Relaxed structures: Fm-3m LaSe(100) on P-6m2 MoP(10-11)

6 cells of LaSe(100) on 8 of MoP(10-11), with [011] along [10-1-2]; the film is strained by +0.1% and −1.6% in the plane and +0.4% along its normal. The learned potential PET-MAD placed the film on the substrate, for up to three pairs of terminations. DFT then relaxed up to 6 Å on each side of the interface, with the rest of the substrate held and the rest of the film rigid, and the same atoms of each slab alone.

The strained slab of Fm-3m LaSe(100) alone (24 La and 24 Se atoms), relaxed in r2SCAN+rVV10:
48
Lattice="0 8.4695 0 -12.9169 0 0 0 0 23.04" pbc="T T F"
Se -10.505 4.117 6.809
Se -6.2 4.117 6.81
Se -1.894 4.117 6.809
Se -10.505 8.351 6.808
Se -6.2 8.352 6.81
Se -1.894 8.352 6.809
La -12.658 1.999 7.143
La -8.353 1.999 7.143
La -4.047 2 7.144
La -12.658 6.235 7.143
La -8.353 6.235 7.143
La -4.047 6.234 7.144
La -10.506 4.114 9.984
La -6.198 4.114 9.984
La -1.894 4.115 9.984
La -10.505 8.35 9.983
La -6.199 8.349 9.985
La -1.893 8.348 9.984
Se -12.659 1.997 10.052
Se -8.352 1.997 10.052
Se -4.046 1.996 10.052
Se -12.657 6.231 10.052
Se -8.352 6.231 10.051
Se -4.047 6.232 10.052
Se -10.505 4.112 13.012
Se -6.2 4.112 13.012
Se -1.894 4.112 13.012
Se -10.505 8.347 13.012
Se -6.2 8.347 13.012
Se -1.894 8.347 13.012
La -12.658 1.994 13.057
La -8.352 1.994 13.057
La -4.046 1.994 13.057
La -12.658 6.229 13.057
La -8.352 6.229 13.057
La -4.046 6.229 13.057
La -10.507 4.117 15.919
La -6.201 4.117 15.919
La -1.895 4.117 15.919
La -10.507 8.351 15.919
La -6.201 8.351 15.919
La -1.895 8.351 15.919
Se -12.659 1.999 16.221
Se -8.353 1.999 16.221
Se -4.047 1.999 16.221
Se -12.659 6.234 16.221
Se -8.353 6.234 16.221
Se -4.047 6.234 16.221
